Relaxed structures from a DFT study of SiHI adsorbed on Ni/Si-terminated NiSi(111)

They can include metastable forms and reference structures, such as a clean host or a free molecule. Learned potentials proposed many of the starting structures, and made any amorphous part.

A slab (HINi42Si49), relaxed in rev-vdW-DF2 with the first 51 atoms held:
93
Lattice="12.2077 0 0 -3.6401 9.4845 0 0 0 25" pbc="T T F"
Si 10.925 0.632 6
Si 5.643 3.794 6
Si 0.36 6.955 6
Ni 10.224 2.833 6.214
Ni 4.942 5.995 6.214
Ni -0.341 9.156 6.214
Si 5.426 0.475 6.349
Si 0.144 3.637 6.349
Si 7.069 6.798 6.349
Si 1.746 1.488 6.425
Si 8.671 4.65 6.425
Si 3.389 7.811 6.425
Ni 3.874 2.291 6.56
Ni -1.409 5.453 6.56
Ni 5.516 8.614 6.56
Si 8.455 1.331 6.774
Si 3.172 4.492 6.774
Si -2.11 7.654 6.774
Ni 6.365 2.25 7.511
Ni 1.083 5.412 7.511
Ni 8.008 8.573 7.511
Ni -0.119 1.743 7.78
Ni 6.806 4.905 7.78
Ni 1.523 8.066 7.78
Si 9.998 2.662 8.517
Si 4.716 5.824 8.517
Si -0.567 8.985 8.517
Ni 2.372 1.702 8.731
Ni 9.297 4.863 8.731
Ni 4.015 8.025 8.731
Si 6.102 0.357 8.942
Si 4.499 2.505 8.866
Si 0.82 3.518 8.942
Si -0.783 5.667 8.866
Si 7.745 6.68 8.942
Si 6.142 8.828 8.866
Ni 8.229 1.16 9.077
Ni 2.947 4.321 9.077
Ni -2.336 7.483 9.077
Si 0.603 0.2 9.291
Si 7.528 3.361 9.291
Si 2.246 6.522 9.291
Ni 10.721 1.119 10.028
Ni 5.438 4.28 10.028
Ni 0.156 7.441 10.028
Ni 4.236 0.612 10.296
Ni -1.046 3.773 10.296
Ni 5.879 6.934 10.296
Si 2.147 1.531 11.033
Si 9.072 4.692 11.033
Si 3.789 7.854 11.033
Ni 6.716 0.566 11.237
Ni 8.377 6.882 11.209
Ni 1.431 3.726 11.261
Si 8.846 1.334 11.396
Si 3.574 4.5 11.418
Si -1.698 7.681 11.413
Si 5.181 2.369 11.502
Si -0.115 5.538 11.474
Si 6.82 8.685 11.476
Ni 0.382 0.006 11.573
Ni 7.32 3.199 11.614
Ni 2.018 6.331 11.584
Si -0.306 2.222 11.777
Si 6.603 5.403 11.794
Si 1.324 8.552 11.795
Ni 9.773 3.107 12.516
Ni 4.468 6.295 12.539
Ni -0.792 9.472 12.552
Ni -2.006 5.78 12.819
Ni 4.93 8.908 12.832
Ni 3.294 2.617 12.874
Si 6.578 0.297 13.64
Si 8.198 6.634 13.596
Ni 5.754 2.534 13.741
Si 1.236 3.44 13.669
Ni 0.421 5.668 13.709
Ni 7.368 8.842 13.704
Si 0.934 0.031 13.936
Si 2.561 6.345 13.937
Si 9.49 1.201 13.965
Ni -0.511 1.855 13.953
Ni 6.404 5.031 13.968
Si -1.059 7.556 14.015
Ni 1.152 8.185 13.986
Si 7.906 3.207 14.074
Si 4.212 4.399 14.052
Si 4.224 0.914 14.236
Si 5.836 7.226 14.234
Si -1.174 4.094 14.254
Si 9.264 4.111 15.833
H 8.947 5.442 16.451
I 9.348 2.477 17.709

A slab (HINi42Si49), relaxed in rev-vdW-DF2 with the first 51 atoms held:
93
Lattice="12.2077 0 0 -3.6401 9.4845 0 0 0 25" pbc="T T F"
Si 10.925 0.632 6
Si 5.643 3.794 6
Si 0.36 6.955 6
Ni 10.224 2.833 6.214
Ni 4.942 5.995 6.214
Ni -0.341 9.156 6.214
Si 5.426 0.475 6.349
Si 0.144 3.637 6.349
Si 7.069 6.798 6.349
Si 1.746 1.488 6.425
Si 8.671 4.65 6.425
Si 3.389 7.811 6.425
Ni 3.874 2.291 6.56
Ni -1.409 5.453 6.56
Ni 5.516 8.614 6.56
Si 8.455 1.331 6.774
Si 3.172 4.492 6.774
Si -2.11 7.654 6.774
Ni 6.365 2.25 7.511
Ni 1.083 5.412 7.511
Ni 8.008 8.573 7.511
Ni -0.119 1.743 7.78
Ni 6.806 4.905 7.78
Ni 1.523 8.066 7.78
Si 9.998 2.662 8.517
Si 4.716 5.824 8.517
Si -0.567 8.985 8.517
Ni 2.372 1.702 8.731
Ni 9.297 4.863 8.731
Ni 4.015 8.025 8.731
Si 6.102 0.357 8.942
Si 4.499 2.505 8.866
Si 0.82 3.518 8.942
Si -0.783 5.667 8.866
Si 7.745 6.68 8.942
Si 6.142 8.828 8.866
Ni 8.229 1.16 9.077
Ni 2.947 4.321 9.077
Ni -2.336 7.483 9.077
Si 0.603 0.2 9.291
Si 7.528 3.361 9.291
Si 2.246 6.522 9.291
Ni 10.721 1.119 10.028
Ni 5.438 4.28 10.028
Ni 0.156 7.441 10.028
Ni 4.236 0.612 10.296
Ni -1.046 3.773 10.296
Ni 5.879 6.934 10.296
Si 2.147 1.531 11.033
Si 9.072 4.692 11.033
Si 3.789 7.854 11.033
Ni 6.731 0.56 11.224
Ni 1.435 3.727 11.234
Ni 8.355 6.884 11.258
Si 8.869 1.356 11.415
Si 3.565 4.495 11.399
Si -1.707 7.655 11.416
Si 5.179 2.365 11.468
Si -0.097 5.529 11.511
Si 6.816 8.701 11.468
Ni 0.379 0.006 11.585
Ni 7.315 3.165 11.569
Ni 2.041 6.352 11.607
Si -0.314 2.229 11.795
Si 6.614 5.381 11.78
Si 1.321 8.56 11.782
Ni 4.476 6.269 12.533
Ni -0.813 9.45 12.537
Ni 9.779 3.148 12.552
Ni 3.292 2.58 12.832
Ni 4.926 8.937 12.809
Ni -1.986 5.774 12.876
Si 6.571 0.269 13.647
Si 1.306 3.466 13.638
Ni 5.741 2.499 13.686
Si 8.171 6.605 13.668
Ni 7.348 8.834 13.709
Ni 0.496 5.699 13.753
Si 0.92 0.028 13.941
Si 7.867 3.175 13.934
Ni 1.107 8.195 13.948
Si 9.505 1.223 14.024
Ni -0.49 1.865 13.986
Si 4.225 4.346 13.953
Ni 6.424 5.005 13.958
Si -1.077 7.559 14.048
Si 2.642 6.454 14.109
Si 4.202 0.901 14.221
Si -1.045 4.078 14.233
Si 5.773 7.253 14.236
Si 4.135 7.031 15.919
H 4.296 6.02 17.015
I 3.729 9.198 17.099

A slab (HINi42Si49), relaxed in rev-vdW-DF2 with the first 51 atoms held:
93
Lattice="12.2077 0 0 -3.6401 9.4845 0 0 0 25" pbc="T T F"
Si 10.925 0.632 6
Si 5.643 3.794 6
Si 0.36 6.955 6
Ni 10.224 2.833 6.214
Ni 4.942 5.995 6.214
Ni -0.341 9.156 6.214
Si 5.426 0.475 6.349
Si 0.144 3.637 6.349
Si 7.069 6.798 6.349
Si 1.746 1.488 6.425
Si 8.671 4.65 6.425
Si 3.389 7.811 6.425
Ni 3.874 2.291 6.56
Ni -1.409 5.453 6.56
Ni 5.516 8.614 6.56
Si 8.455 1.331 6.774
Si 3.172 4.492 6.774
Si -2.11 7.654 6.774
Ni 6.365 2.25 7.511
Ni 1.083 5.412 7.511
Ni 8.008 8.573 7.511
Ni -0.119 1.743 7.78
Ni 6.806 4.905 7.78
Ni 1.523 8.066 7.78
Si 9.998 2.662 8.517
Si 4.716 5.824 8.517
Si -0.567 8.985 8.517
Ni 2.372 1.702 8.731
Ni 9.297 4.863 8.731
Ni 4.015 8.025 8.731
Si 6.102 0.357 8.942
Si 4.499 2.505 8.866
Si 0.82 3.518 8.942
Si -0.783 5.667 8.866
Si 7.745 6.68 8.942
Si 6.142 8.828 8.866
Ni 8.229 1.16 9.077
Ni 2.947 4.321 9.077
Ni -2.336 7.483 9.077
Si 0.603 0.2 9.291
Si 7.528 3.361 9.291
Si 2.246 6.522 9.291
Ni 10.721 1.119 10.028
Ni 5.438 4.28 10.028
Ni 0.156 7.441 10.028
Ni 4.236 0.612 10.296
Ni -1.046 3.773 10.296
Ni 5.879 6.934 10.296
Si 2.147 1.531 11.033
Si 9.072 4.692 11.033
Si 3.789 7.854 11.033
Ni 6.724 0.564 11.219
Ni 8.375 6.878 11.198
Ni 1.427 3.732 11.273
Si 8.865 1.351 11.4
Si 3.575 4.515 11.411
Si -1.704 7.686 11.404
Si 5.176 2.375 11.468
Si -0.119 5.551 11.452
Si 6.829 8.686 11.467
Ni 0.385 0.008 11.58
Ni 7.318 3.184 11.622
Ni 2.022 6.338 11.583
Si -0.319 2.22 11.789
Si 6.602 5.387 11.831
Si 1.323 8.556 11.79
Ni 4.484 6.305 12.547
Ni -0.787 9.475 12.545
Ni 9.751 3.129 12.584
Ni -2.015 5.805 12.806
Ni 4.93 8.918 12.792
Ni 3.29 2.627 12.861
Si 6.55 0.295 13.603
Si 8.198 6.666 13.596
Ni 5.693 2.532 13.69
Si 1.253 3.438 13.675
Ni 0.437 5.685 13.676
Ni 7.395 8.865 13.711
Si 0.959 0.085 13.936
Si 2.566 6.379 13.933
Si 9.558 1.137 14.026
Ni -0.499 1.888 13.986
Si 7.882 2.814 14.018
Si 4.191 4.43 14.033
Si -1.065 7.57 14.024
Ni 1.143 8.2 13.986
Ni 6.337 5.19 14.092
Si -1.14 4.139 14.188
Si 4.178 0.918 14.262
Si 5.794 7.348 14.251
Si 7.55 4.315 15.729
I 10.008 4.786 16.657
H 7.028 3.804 17.038

A slab (HINi42Si49), relaxed in rev-vdW-DF2 with the first 51 atoms held:
93
Lattice="12.2077 0 0 -3.6401 9.4845 0 0 0 25" pbc="T T F"
Si 10.925 0.632 6
Si 5.643 3.794 6
Si 0.36 6.955 6
Ni 10.224 2.833 6.214
Ni 4.942 5.995 6.214
Ni -0.341 9.156 6.214
Si 5.426 0.475 6.349
Si 0.144 3.637 6.349
Si 7.069 6.798 6.349
Si 1.746 1.488 6.425
Si 8.671 4.65 6.425
Si 3.389 7.811 6.425
Ni 3.874 2.291 6.56
Ni -1.409 5.453 6.56
Ni 5.516 8.614 6.56
Si 8.455 1.331 6.774
Si 3.172 4.492 6.774
Si -2.11 7.654 6.774
Ni 6.365 2.25 7.511
Ni 1.083 5.412 7.511
Ni 8.008 8.573 7.511
Ni -0.119 1.743 7.78
Ni 6.806 4.905 7.78
Ni 1.523 8.066 7.78
Si 9.998 2.662 8.517
Si 4.716 5.824 8.517
Si -0.567 8.985 8.517
Ni 2.372 1.702 8.731
Ni 9.297 4.863 8.731
Ni 4.015 8.025 8.731
Si 6.102 0.357 8.942
Si 4.499 2.505 8.866
Si 0.82 3.518 8.942
Si -0.783 5.667 8.866
Si 7.745 6.68 8.942
Si 6.142 8.828 8.866
Ni 8.229 1.16 9.077
Ni 2.947 4.321 9.077
Ni -2.336 7.483 9.077
Si 0.603 0.2 9.291
Si 7.528 3.361 9.291
Si 2.246 6.522 9.291
Ni 10.721 1.119 10.028
Ni 5.438 4.28 10.028
Ni 0.156 7.441 10.028
Ni 4.236 0.612 10.296
Ni -1.046 3.773 10.296
Ni 5.879 6.934 10.296
Si 2.147 1.531 11.033
Si 9.072 4.692 11.033
Si 3.789 7.854 11.033
Ni 6.735 0.559 11.209
Ni 1.433 3.728 11.237
Ni 8.356 6.888 11.261
Si 8.867 1.359 11.413
Si 3.563 4.495 11.396
Si -1.709 7.661 11.418
Si 5.177 2.362 11.476
Si -0.101 5.531 11.502
Si 6.81 8.7 11.474
Ni 0.376 0.008 11.584
Ni 7.308 3.167 11.573
Ni 2.038 6.36 11.614
Si -0.318 2.229 11.795
Si 6.62 5.383 11.777
Si 1.321 8.565 11.794
Ni 4.49 6.267 12.514
Ni -0.814 9.456 12.539
Ni 9.774 3.15 12.552
Ni 3.288 2.586 12.833
Ni 4.919 8.942 12.82
Ni -1.989 5.779 12.874
Si 6.555 0.311 13.596
Si 1.296 3.46 13.639
Ni 5.725 2.52 13.704
Ni 0.472 5.696 13.741
Si 8.161 6.602 13.67
Ni 7.346 8.83 13.709
Si 0.919 0.022 13.938
Si 7.859 3.193 13.937
Si 9.507 1.234 14.015
Ni -0.49 1.863 13.986
Si 4.207 4.362 13.965
Ni 6.413 5.017 13.953
Ni 1.12 8.193 13.967
Si 2.623 6.37 14.07
Si -1.071 7.561 14.052
Si 4.194 0.904 14.233
Si -1.058 4.076 14.236
Si 5.751 7.256 14.254
Si 3.979 7.271 15.832
H 3.657 8.6 16.451
I 4.063 5.633 17.703

A slab (HINi42Si49), relaxed in rev-vdW-DF2 with the first 51 atoms held:
93
Lattice="12.2077 0 0 -3.6401 9.4845 0 0 0 25" pbc="T T F"
Si 10.925 0.632 6
Si 5.643 3.794 6
Si 0.36 6.955 6
Ni 10.224 2.833 6.214
Ni 4.942 5.995 6.214
Ni -0.341 9.156 6.214
Si 5.426 0.475 6.349
Si 0.144 3.637 6.349
Si 7.069 6.798 6.349
Si 1.746 1.488 6.425
Si 8.671 4.65 6.425
Si 3.389 7.811 6.425
Ni 3.874 2.291 6.56
Ni -1.409 5.453 6.56
Ni 5.516 8.614 6.56
Si 8.455 1.331 6.774
Si 3.172 4.492 6.774
Si -2.11 7.654 6.774
Ni 6.365 2.25 7.511
Ni 1.083 5.412 7.511
Ni 8.008 8.573 7.511
Ni -0.119 1.743 7.78
Ni 6.806 4.905 7.78
Ni 1.523 8.066 7.78
Si 9.998 2.662 8.517
Si 4.716 5.824 8.517
Si -0.567 8.985 8.517
Ni 2.372 1.702 8.731
Ni 9.297 4.863 8.731
Ni 4.015 8.025 8.731
Si 6.102 0.357 8.942
Si 4.499 2.505 8.866
Si 0.82 3.518 8.942
Si -0.783 5.667 8.866
Si 7.745 6.68 8.942
Si 6.142 8.828 8.866
Ni 8.229 1.16 9.077
Ni 2.947 4.321 9.077
Ni -2.336 7.483 9.077
Si 0.603 0.2 9.291
Si 7.528 3.361 9.291
Si 2.246 6.522 9.291
Ni 10.721 1.119 10.028
Ni 5.438 4.28 10.028
Ni 0.156 7.441 10.028
Ni 4.236 0.612 10.296
Ni -1.046 3.773 10.296
Ni 5.879 6.934 10.296
Si 2.147 1.531 11.033
Si 9.072 4.692 11.033
Si 3.789 7.854 11.033
Ni 6.712 0.56 11.239
Ni 1.432 3.721 11.247
Ni 8.367 6.88 11.235
Si 8.855 1.333 11.42
Si 3.571 4.516 11.407
Si -1.706 7.673 11.409
Si 5.17 2.38 11.464
Si -0.127 5.532 11.456
Si 6.809 8.692 11.497
Ni 0.388 0.005 11.585
Ni 7.304 3.163 11.582
Ni 2.015 6.337 11.577
Si -0.329 2.219 11.798
Si 6.611 5.386 11.79
Si 1.318 8.552 11.798
Ni 9.763 3.13 12.537
Ni 4.494 6.296 12.529
Ni -0.795 9.457 12.57
Ni 3.279 2.635 12.82
Ni -1.995 5.77 12.867
Ni 4.912 8.938 12.868
Si 6.502 0.281 13.628
Si 1.268 3.387 13.647
Si 8.192 6.596 13.638
Ni 5.717 2.518 13.695
Ni 0.465 5.612 13.653
Ni 7.376 8.832 13.721
Si 7.854 3.182 13.942
Si 2.597 6.307 13.931
Si 0.945 0.062 13.962
Si 9.486 1.229 14.041
Ni -0.516 1.845 13.991
Si 4.23 4.395 14.028
Ni 6.432 5.014 13.979
Si -1.044 7.538 13.976
Ni 1.149 8.104 14.02
Si -1.084 4.051 14.22
Si 5.838 7.226 14.23
Si 4.104 1.028 14.276
Si 0.543 9.025 16.035
H -0.654 8.783 16.899
I 2.472 9.322 17.564
